Relaxed structures from a DFT study of these cases:
- a Ge dangling bond (backed by two Ge and one O) near the interface of Al2O3 on Ge(001)
- a Ge dangling bond (backed by two Ge and one O) with P in place of the Ge near the interface of Al2O3 on Ge(001)

They can include metastable forms and reference structures, such as a clean host or a free molecule. Learned potentials proposed many of the starting structures, and made any amorphous part.

A periodic cell (Al52Ge95H3O90P, charge -2), relaxed in r2SCAN:
241
Lattice="11.3521 0 0 0 11.3521 0 0.9681 0.4424 29.8057" pbc="T T T"
O 8.529 8.752 0.07
Ge 5.017 10.582 0.439
Ge 2.06 1.964 0.536
Ge 4.393 4.239 0.488
Ge 7.483 1.433 0.69
Ge 10.595 4.89 0.748
Ge 1.078 6.553 0.811
Ge 7.463 7.457 0.822
Ge 9.88 9.716 0.872
Ge 3.356 0.332 1.912
Ge 5.978 2.947 1.926
Ge 0.301 3.047 1.936
Ge 3.074 5.752 1.97
Ge 5.838 8.809 1.987
Ge 8.844 5.871 2.109
Ge 0.24 8.483 2.082
Ge 8.78 0.077 2.195
Ge 1.753 10.137 3.241
Ge 4.469 7.271 3.349
Ge 10.284 1.569 3.407
Ge 7.337 4.427 3.385
Ge 4.639 1.612 3.52
Ge 1.755 4.323 3.488
Ge 10.185 7.244 3.638
Ge 7.337 10.018 3.556
Ge 0.362 0.152 4.803
Ge 8.799 2.993 4.805
Ge 5.934 5.871 4.804
Ge 3.086 8.7 4.787
Ge 5.983 0.145 4.934
Ge 3.161 2.963 4.93
Ge 0.305 5.761 4.903
Ge 8.77 8.664 4.996
Ge 1.73 1.54 6.319
Ge 7.416 1.585 6.3
Ge 4.555 4.45 6.284
Ge 10.204 4.372 6.3
Ge 7.341 7.219 6.335
Ge 1.697 7.262 6.263
Ge 4.515 10.075 6.279
Ge 10.252 10.124 6.281
Ge 3.135 0.128 7.738
Ge 8.838 0.178 7.721
Ge 0.275 2.963 7.721
Ge 5.974 3.015 7.697
Ge 8.79 5.8 7.726
Ge 3.119 5.851 7.698
Ge 0.283 8.669 7.698
Ge 5.93 8.67 7.718
Ge 4.557 1.586 9.137
Ge 1.696 4.415 9.133
Ge 10.223 7.237 9.133
Ge 4.514 7.262 9.134
Ge 1.694 10.078 9.133
Ge 7.387 10.095 9.12
Ge 10.232 1.567 9.181
Ge 7.375 4.396 9.157
Ge 5.928 5.836 10.528
Ge 3.086 8.662 10.544
Ge 8.801 8.662 10.54
Ge 6.001 0.19 10.561
Ge 3.082 2.961 10.567
Ge 8.802 2.991 10.574
Ge 11.648 5.835 10.59
Ge 11.659 11.49 10.578
Ge 4.475 4.444 11.939
Ge 7.369 7.227 11.935
Ge 4.509 10.112 11.9
Ge 7.428 1.581 12.038
Ge 10.241 4.37 12.001
Ge 1.697 7.294 12.037
Ge 10.232 10.074 11.974
Ge 1.671 1.55 12.067
Ge 5.926 3.071 13.327
Ge 5.933 8.7 13.26
Ge 3.096 5.844 13.436
Ge 8.827 5.83 13.356
Ge 3.115 11.435 13.437
Ge 8.945 11.529 13.44
Ge 11.584 2.957 13.527
Ge 11.62 8.711 13.483
Ge 7.371 10.098 14.633
Ge 4.596 1.559 14.728
Ge 4.544 7.346 14.742
Ge 7.468 4.335 14.785
Ge 1.525 4.566 14.894
Ge 10.264 7.148 14.855
Ge 1.699 10.088 15.002
Ge 10.141 1.645 15.136
Ge 6.408 0.524 15.97
Ge 6.253 6.079 15.952
Ge 8.61 8.555 16.039
Ge 3.016 2.915 16.057
P 11.117 5.467 16.174
Ge 7.953 2.458 16.342
Ge 2.947 8.384 16.288
Ge 0.57 0.438 16.532
O 7.446 7.261 16.674
O 2.31 6.896 16.918
O 1.763 1.894 17.047
O 6.373 3.132 17.361
O 3.719 9.457 17.427
O 9.121 9.49 17.401
H 5.929 11.537 17.367
O 3.587 3.516 17.635
O 5.771 5.842 17.686
O 8.69 2.295 18.038
Al 0.94 6.628 18.116
O 11.612 11.091 18.086
O 6.538 9.177 18.213
Al 5.227 4.218 18.348
Al 1.815 3.074 18.541
Al 6.607 7.344 18.491
Al 4.85 9.252 18.677
O 1.589 4.965 18.762
O 1.013 8.261 18.753
Al 7.04 2.416 18.951
O 11.402 2.955 18.962
Al 8.328 9.356 18.998
O 5.758 1.301 19.247
Al 11.613 9.723 19.231
O 10.711 6.149 19.288
O 8.119 7.546 19.384
Al 9.865 2.183 19.504
O 5.047 7.702 19.511
O 6.605 3.957 19.716
O 4.345 4.767 19.795
Al 11.218 4.56 19.93
O 10.019 9.155 19.862
O 4.499 10.399 19.975
O 7.695 10.656 20.066
O 2.501 2.957 20.186
Al 2.664 4.913 20.232
Al 6.034 11.327 20.246
O 8.099 1.872 20.324
Al 9.799 7.38 20.254
O 10.253 0.664 20.55
O 9.779 3.713 20.639
O 1.357 10.606 20.626
O 2.914 6.575 20.985
Al 5.597 4.421 21.095
Al 3.093 10.451 21.063
O 1.059 4.907 21.247
Al 4.482 7.463 21.173
Al 8.568 11.662 21.329
Al 11.636 0.372 21.592
Al 8.406 3.129 21.553
O 5.63 6.128 21.664
O 11.181 7.367 21.688
Al 2.71 2.371 21.833
O 8.778 6.946 21.793
Al 1.379 6.555 21.863
O 3.426 0.623 22.018
O 4.57 3.282 22.044
O 3.509 8.955 21.981
O 6.259 11.527 22.026
O 6.265 8.516 22.106
Al 7.07 6.973 22.241
O 0.966 1.835 22.297
O 7.264 4.208 22.323
O 8.807 1.68 22.546
O 8.504 10.343 22.674
Al 10.045 7.095 23.008
Al 4.882 0.582 23.066
Al 6.763 9.876 23.091
O 11.28 10.85 23.126
O 2.563 3.224 23.47
O 1.74 6.643 23.53
Al 3.857 9.036 23.73
Al 4.285 3.446 23.78
O 7.366 6.43 23.932
Al 9.762 10.235 23.947
O 5.098 10.358 23.874
Al 0.887 2.661 24.006
Al 7.108 4.572 24.072
Al 8.86 1.822 24.249
O 10.386 5.778 24.206
O 10.006 8.438 24.157
O 4.812 1.82 24.311
O 10.295 2.873 24.414
O 4.425 7.589 24.414
O 5.297 4.751 24.514
Al 1.049 10.888 24.525
O 7.368 2.741 24.569
O 2.586 9.991 24.623
Al 12.139 5.903 24.682
O 7.14 9.113 24.833
O 1.313 1.21 25.032
O 9.035 11.562 24.984
O 0.869 4.219 25.161
Al 7.64 7.455 25.347
Al 9.944 4.389 25.364
Al 4.909 6.316 25.43
O 8.162 4.699 25.649
O 11.225 10.05 25.57
Al 10.721 8.237 25.912
Al 5.172 1.465 26.045
O 12.033 6.966 26.105
O 6.575 11.722 26.172
Al 7.307 3.229 26.315
Al 6.417 9.963 26.26
Al 3.247 10.126 26.343
O 3.721 0.564 26.447
O 9.044 7.625 26.392
O 6.349 6.862 26.464
O 2.764 3.077 26.65
Al 2.115 1.422 26.725
O 3.778 5.86 26.719
Al 8.396 11.668 26.717
O 5.659 2.971 26.818
O 8.499 2.134 26.933
Al 0.909 3.823 26.935
O 10.448 4.038 27.03
O 2.754 8.495 26.96
O 4.878 9.59 26.959
O 1.696 10.96 27.221
Al 2.147 6.818 27.254
O 7.915 9.953 27.317
Al 11.268 10.553 27.42
O 11.937 2.151 27.473
Al 3.461 4.33 27.607
O 10.715 8.885 27.638
O 9.988 11.727 27.564
Al 10.139 2.262 27.757
O 1.77 5.073 27.848
Al 8.983 8.653 27.925
Al 6.399 6.814 28.27
Al 3.883 8.606 28.424
O 6.251 5.184 28.887
O 8.005 7.455 28.892
H 5.542 10.541 28.889
O 2.604 1.355 29.013
O 2.55 7.307 28.966
Al 2.136 11.034 28.989
O 5.251 7.781 29.059
H 10.99 5.052 29.178
O 11.77 10.778 29.295
O 9.624 2.584 29.431
O 3.953 3.773 29.364
O 3.294 9.908 29.45
O 7.32 0.752 29.679

A periodic cell (Al52Ge95H3O90P), relaxed in HSE06:
241
Lattice="11.3521 0 0 0 11.3521 0 0.9681 0.4424 29.8057" pbc="T T T"
O 8.535 8.748 0.084
Ge 2.059 1.963 0.538
Ge 4.386 4.238 0.486
Ge 5.012 10.566 0.451
Ge 7.469 1.43 0.679
Ge 10.605 4.888 0.754
Ge 1.081 6.558 0.813
Ge 7.472 7.458 0.823
Ge 9.88 9.715 0.865
Ge 3.355 0.328 1.909
Ge 5.976 2.948 1.919
Ge 0.317 3.054 1.946
Ge 3.083 5.758 1.962
Ge 5.852 8.807 1.997
Ge 8.854 5.871 2.11
Ge 0.247 8.491 2.075
Ge 8.787 0.085 2.181
Ge 1.763 10.137 3.23
Ge 4.48 7.268 3.344
Ge 10.294 1.57 3.397
Ge 7.345 4.422 3.373
Ge 4.646 1.611 3.511
Ge 1.774 4.333 3.484
Ge 7.355 10.024 3.549
Ge 10.201 7.249 3.63
Ge 0.375 0.152 4.788
Ge 8.812 2.994 4.789
Ge 5.947 5.87 4.79
Ge 3.097 8.702 4.772
Ge 5.999 0.151 4.92
Ge 3.178 2.968 4.918
Ge 0.329 5.772 4.889
Ge 8.789 8.67 4.983
Ge 1.746 1.542 6.296
Ge 7.433 1.586 6.288
Ge 4.577 4.448 6.27
Ge 10.227 4.379 6.267
Ge 7.36 7.219 6.311
Ge 1.718 7.27 6.257
Ge 4.534 10.072 6.253
Ge 10.271 10.126 6.267
Ge 3.158 0.128 7.703
Ge 8.859 0.177 7.705
Ge 0.295 2.973 7.685
Ge 5.994 3.015 7.683
Ge 8.819 5.804 7.69
Ge 3.153 5.858 7.682
Ge 0.297 8.675 7.689
Ge 5.954 8.675 7.69
Ge 4.579 1.571 9.109
Ge 10.256 1.582 9.142
Ge 1.72 4.42 9.093
Ge 7.42 4.398 9.118
Ge 10.229 7.24 9.117
Ge 4.563 7.263 9.117
Ge 1.721 10.088 9.103
Ge 7.405 10.091 9.1
Ge 0.342 0.171 10.53
Ge 6.028 0.184 10.543
Ge 3.108 2.963 10.514
Ge 8.818 2.981 10.545
Ge 6.012 5.848 10.497
Ge 11.668 5.834 10.548
Ge 3.123 8.67 10.503
Ge 8.809 8.664 10.535
Ge 4.566 4.414 11.838
Ge 4.537 10.104 11.878
Ge 10.247 10.125 11.9
Ge 1.705 1.574 12.031
Ge 7.452 1.576 12.024
Ge 10.268 4.362 11.953
Ge 7.401 7.23 11.982
Ge 1.722 7.301 11.97
Ge 5.95 3.06 13.31
Ge 3.173 5.809 13.268
Ge 5.914 8.696 13.297
Ge 8.881 5.784 13.365
Ge 11.654 8.778 13.364
Ge 3.167 11.472 13.386
Ge 8.971 11.532 13.422
Ge 11.554 2.915 13.492
Ge 7.402 10.091 14.615
Ge 4.644 1.542 14.732
Ge 1.719 4.453 14.692
Ge 4.529 7.223 14.727
Ge 10.314 7.259 14.738
Ge 7.472 4.325 14.783
Ge 1.666 10.198 14.902
Ge 10.128 1.641 15.159
Ge 6.451 0.503 15.97
P 11.788 5.934 16.017
Ge 6.287 6.061 15.992
Ge 8.612 8.546 16.039
Ge 3.067 2.86 16.091
Ge 2.845 8.406 16.086
Ge 7.923 2.48 16.384
Ge 0.572 0.457 16.561
O 1.525 7.032 16.707
O 7.487 7.237 16.666
O 1.751 1.933 17.069
O 6.368 3.138 17.375
O 9.101 9.488 17.392
H 5.949 11.515 17.362
O 3.588 9.112 17.458
O 3.576 3.555 17.64
O 5.786 5.848 17.711
O 8.688 2.319 18.057
O 11.703 10.999 18.064
O 6.471 9.139 18.191
Al 5.239 4.221 18.391
Al 0.885 6.683 18.5
Al 6.593 7.342 18.547
Al 1.812 3.144 18.565
Al 4.782 9.164 18.683
O 1.663 5.072 18.775
Al 7.028 2.392 18.973
O 11.388 3.036 18.988
O 1.171 8.269 19.047
Al 8.342 9.352 18.992
O 5.773 1.24 19.197
O 10.693 6.157 19.328
Al 11.67 9.746 19.333
O 8.125 7.562 19.393
Al 9.845 2.2 19.541
O 5.053 7.668 19.571
O 6.576 3.925 19.732
O 4.349 4.778 19.817
O 10.046 9.144 19.838
O 4.445 10.376 19.92
Al 11.162 4.548 20.033
O 7.694 10.632 20.049
O 2.479 3.007 20.208
Al 6.015 11.272 20.214
O 8.087 1.861 20.34
Al 2.686 4.927 20.299
Al 9.768 7.412 20.325
O 10.248 0.676 20.552
O 9.74 3.707 20.686
O 1.346 10.645 20.668
Al 5.596 4.414 21.13
O 2.93 6.571 21.064
Al 3.087 10.457 21.079
O 1.044 4.948 21.255
Al 4.507 7.479 21.255
Al 8.534 11.643 21.345
Al 11.615 0.404 21.632
Al 8.371 3.094 21.6
O 5.632 6.112 21.695
O 11.148 7.353 21.704
O 8.757 6.959 21.82
Al 2.711 2.379 21.854
Al 1.374 6.586 21.908
O 3.434 0.635 22
O 3.504 8.975 22
O 6.244 11.498 21.987
O 4.545 3.283 22.052
O 6.228 8.491 22.114
O 0.961 1.861 22.304
O 7.236 4.198 22.33
Al 7.054 6.959 22.283
O 8.787 1.65 22.566
O 8.485 10.319 22.671
Al 10.026 7.085 23.048
Al 4.887 0.579 23.053
Al 6.746 9.851 23.104
O 11.267 10.862 23.143
O 2.559 3.228 23.482
O 1.689 6.674 23.569
Al 4.28 3.438 23.799
Al 3.846 9.046 23.756
O 5.098 10.36 23.863
Al 0.883 2.669 24.031
O 7.369 6.419 23.952
Al 9.751 10.229 23.954
Al 7.092 4.564 24.09
O 10.368 5.768 24.225
O 9.996 8.438 24.169
O 4.813 1.809 24.302
Al 8.855 1.815 24.276
O 10.286 2.873 24.407
O 4.414 7.577 24.393
O 5.284 4.75 24.521
O 7.361 2.741 24.552
O 2.58 10.002 24.634
Al 1.038 10.891 24.55
Al 12.112 5.905 24.718
O 7.121 9.098 24.832
O 1.306 1.214 25.036
O 9.025 11.545 24.978
O 0.857 4.219 25.169
Al 9.925 4.374 25.375
Al 4.888 6.319 25.438
Al 7.624 7.447 25.369
O 11.213 10.046 25.577
O 8.147 4.685 25.655
Al 10.706 8.24 25.929
Al 5.169 1.45 26.044
O 12.012 6.97 26.129
O 6.573 11.711 26.162
Al 7.3 3.211 26.305
Al 6.406 9.958 26.262
O 9.03 7.623 26.4
Al 3.233 10.136 26.359
O 3.708 0.572 26.453
O 6.327 6.864 26.471
Al 2.105 1.429 26.733
O 2.746 3.086 26.669
O 3.755 5.863 26.723
Al 8.392 11.651 26.709
O 5.665 2.947 26.811
O 8.514 2.119 26.876
Al 0.894 3.823 26.946
O 10.436 4.034 27.033
O 2.746 8.5 26.965
O 4.865 9.597 26.951
O 1.683 10.967 27.218
Al 2.132 6.828 27.265
O 7.902 9.947 27.313
Al 11.255 10.554 27.426
O 11.922 2.149 27.47
Al 3.426 4.346 27.624
O 10.694 8.891 27.643
O 9.972 11.721 27.567
Al 10.128 2.254 27.748
O 1.747 5.082 27.857
Al 8.967 8.652 27.927
Al 6.384 6.821 28.28
Al 3.871 8.611 28.427
O 6.238 5.195 28.895
O 7.992 7.464 28.906
H 5.539 10.505 28.909
O 2.575 1.361 29.027
O 2.543 7.313 28.971
Al 2.125 11.039 28.985
O 5.238 7.79 29.062
H 10.99 5.036 29.191
O 11.764 10.772 29.29
O 9.581 2.584 29.405
O 3.942 3.775 29.377
O 3.285 9.918 29.443
O 7.296 0.748 29.706

A periodic cell (Al52Ge95H3O90P, charge -1, net moment 1 μB), relaxed in HSE06:
241
Lattice="11.3521 0 0 0 11.3521 0 0.9681 0.4424 29.8057" pbc="T T T"
O 8.536 8.745 0.077
Ge 2.056 1.964 0.537
Ge 4.384 4.24 0.49
Ge 5.008 10.564 0.453
Ge 7.468 1.428 0.681
Ge 10.6 4.884 0.753
Ge 1.077 6.555 0.81
Ge 7.469 7.457 0.814
Ge 9.88 9.713 0.863
Ge 3.346 0.322 1.911
Ge 5.969 2.942 1.922
Ge 0.307 3.046 1.945
Ge 3.073 5.75 1.97
Ge 5.845 8.799 1.994
Ge 8.843 5.865 2.105
Ge 0.238 8.482 2.08
Ge 8.78 0.077 2.183
Ge 1.753 10.129 3.236
Ge 4.471 7.262 3.348
Ge 10.285 1.562 3.402
Ge 7.335 4.417 3.377
Ge 4.634 1.603 3.514
Ge 1.759 4.322 3.489
Ge 10.185 7.237 3.631
Ge 7.344 10.014 3.551
Ge 0.361 0.14 4.796
Ge 8.798 2.983 4.795
Ge 5.934 5.859 4.797
Ge 3.084 8.692 4.779
Ge 5.983 0.138 4.925
Ge 3.162 2.954 4.924
Ge 0.307 5.754 4.895
Ge 8.772 8.656 4.988
Ge 1.73 1.528 6.307
Ge 7.417 1.573 6.291
Ge 4.559 4.436 6.277
Ge 10.206 4.362 6.285
Ge 7.343 7.207 6.323
Ge 1.698 7.252 6.256
Ge 4.518 10.061 6.266
Ge 10.254 10.111 6.273
Ge 8.838 0.16 7.71
Ge 0.274 2.95 7.704
Ge 5.973 2.997 7.689
Ge 3.124 5.839 7.687
Ge 8.792 5.787 7.709
Ge 0.276 8.65 7.691
Ge 5.933 8.658 7.705
Ge 3.137 11.465 7.721
Ge 4.56 1.561 9.125
Ge 1.697 4.403 9.11
Ge 7.384 4.379 9.138
Ge 4.526 7.245 9.122
Ge 10.21 7.221 9.131
Ge 1.699 10.057 9.11
Ge 7.387 10.078 9.111
Ge 10.233 1.55 9.161
Ge 3.082 2.945 10.535
Ge 5.95 5.82 10.51
Ge 3.095 8.647 10.524
Ge 8.785 8.643 10.547
Ge 11.661 11.466 10.545
Ge 6.005 0.167 10.556
Ge 8.797 2.964 10.556
Ge 11.645 5.814 10.569
Ge 4.502 4.409 11.893
Ge 4.516 10.084 11.892
Ge 10.23 10.066 11.949
Ge 1.681 1.522 12.019
Ge 7.431 1.559 12.035
Ge 10.241 4.339 11.972
Ge 7.349 7.211 11.963
Ge 1.697 7.278 12.001
Ge 5.925 3.047 13.32
Ge 8.825 5.782 13.341
Ge 5.885 8.666 13.306
Ge 3.118 5.81 13.355
Ge 11.639 8.72 13.44
Ge 3.134 11.439 13.399
Ge 8.949 11.509 13.435
Ge 11.554 2.87 13.474
Ge 7.378 10.069 14.621
Ge 4.613 1.53 14.73
Ge 1.606 4.443 14.74
Ge 7.445 4.325 14.783
Ge 10.274 7.157 14.78
Ge 4.477 7.272 14.779
Ge 1.698 10.136 14.945
Ge 10.132 1.618 15.156
Ge 6.433 0.501 15.966
P 11.249 5.426 15.995
Ge 6.246 6.068 15.98
Ge 8.607 8.524 16.036
Ge 3.029 2.86 16.073
Ge 2.817 8.38 16.238
Ge 7.935 2.469 16.357
Ge 0.587 0.421 16.55
O 7.444 7.247 16.673
O 1.744 7.096 16.817
O 1.758 1.898 17.067
O 6.368 3.134 17.368
O 3.663 9.285 17.448
O 9.111 9.474 17.38
H 5.948 11.518 17.364
O 3.567 3.538 17.629
O 5.775 5.843 17.708
O 8.697 2.323 18.036
O 11.709 10.979 18.064
O 6.515 9.168 18.22
Al 5.237 4.215 18.373
Al 0.984 6.74 18.403
Al 6.609 7.35 18.522
Al 1.833 3.127 18.554
Al 4.821 9.213 18.687
O 1.64 5.046 18.786
Al 7.046 2.409 18.957
O 11.41 3.022 18.958
Al 8.35 9.361 18.985
O 5.789 1.266 19.221
O 1.214 8.272 19.162
O 10.741 6.202 19.264
Al 11.693 9.744 19.348
O 8.14 7.561 19.381
Al 9.868 2.224 19.512
O 5.059 7.688 19.544
O 6.596 3.942 19.722
O 4.352 4.766 19.807
O 10.054 9.161 19.833
Al 11.215 4.59 19.948
O 4.486 10.394 19.955
O 7.722 10.656 20.055
O 2.49 2.995 20.209
Al 6.045 11.296 20.228
O 8.117 1.886 20.323
Al 2.685 4.922 20.289
Al 9.802 7.415 20.286
O 10.274 0.701 20.544
O 9.77 3.75 20.631
O 1.368 10.675 20.676
Al 5.607 4.424 21.11
O 2.953 6.56 21.059
Al 3.104 10.466 21.079
O 1.049 4.956 21.245
Al 4.511 7.48 21.222
Al 8.574 0.32 21.327
Al 11.635 0.426 21.625
Al 8.411 3.137 21.562
O 5.649 6.125 21.673
O 11.155 7.366 21.69
O 8.774 6.965 21.8
Al 2.726 2.386 21.854
Al 1.381 6.602 21.873
O 3.446 0.644 22.013
O 3.515 8.975 21.995
O 6.262 11.513 22.005
O 4.57 3.291 22.05
O 6.252 8.508 22.11
O 0.977 1.877 22.315
O 7.268 4.217 22.32
Al 7.073 6.972 22.259
O 8.822 1.69 22.543
O 8.506 10.349 22.666
Al 10.038 7.097 23.027
Al 4.899 0.587 23.058
Al 6.764 9.873 23.088
O 11.282 10.881 23.139
O 2.58 3.24 23.484
O 1.69 6.695 23.543
Al 3.859 9.051 23.747
Al 4.301 3.448 23.791
O 7.378 6.433 23.938
Al 9.766 10.245 23.944
O 5.108 10.366 23.866
Al 0.902 2.683 24.028
Al 7.111 4.579 24.074
O 10.376 5.784 24.219
O 10.008 8.451 24.157
O 4.825 1.819 24.305
Al 8.872 1.833 24.252
O 10.303 2.886 24.412
O 4.418 7.589 24.407
O 7.376 2.75 24.544
O 5.302 4.759 24.517
Al 1.052 10.905 24.543
O 2.592 10.011 24.631
Al 12.124 5.922 24.696
O 7.136 9.112 24.825
O 1.319 1.227 25.04
O 9.039 11.567 24.97
O 0.872 4.237 25.165
Al 9.937 4.39 25.368
Al 4.9 6.324 25.436
Al 7.632 7.46 25.354
O 8.158 4.696 25.646
O 11.225 10.058 25.57
Al 10.714 8.25 25.913
Al 5.177 1.461 26.043
O 12.025 6.982 26.115
O 6.581 11.722 26.158
Al 7.31 3.22 26.293
Al 6.415 9.969 26.251
O 9.039 7.631 26.388
Al 3.245 10.144 26.352
O 3.717 0.582 26.457
O 6.34 6.87 26.466
Al 2.111 1.438 26.738
O 2.752 3.095 26.673
O 3.767 5.87 26.724
Al 8.401 11.666 26.698
O 5.676 2.958 26.807
O 8.515 2.131 26.888
Al 0.9 3.835 26.939
O 4.876 9.606 26.949
O 10.443 4.047 27.029
O 2.754 8.51 26.965
O 1.689 10.974 27.217
Al 2.138 6.838 27.259
O 7.912 9.958 27.305
Al 11.261 10.561 27.417
O 11.927 2.163 27.471
Al 3.429 4.356 27.625
O 10.699 8.898 27.632
O 9.982 11.731 27.558
Al 10.132 2.265 27.747
O 1.752 5.094 27.853
Al 8.971 8.658 27.915
Al 6.387 6.824 28.273
Al 3.875 8.618 28.425
O 6.237 5.203 28.901
O 7.995 7.469 28.893
H 5.543 10.509 28.906
O 2.578 1.363 29.023
O 2.541 7.322 28.97
Al 2.127 11.041 28.983
O 5.242 7.794 29.056
H 10.99 5.033 29.187
O 11.766 10.771 29.289
O 9.585 2.582 29.409
O 3.94 3.779 29.377
O 3.289 9.924 29.444
O 7.294 0.746 29.71
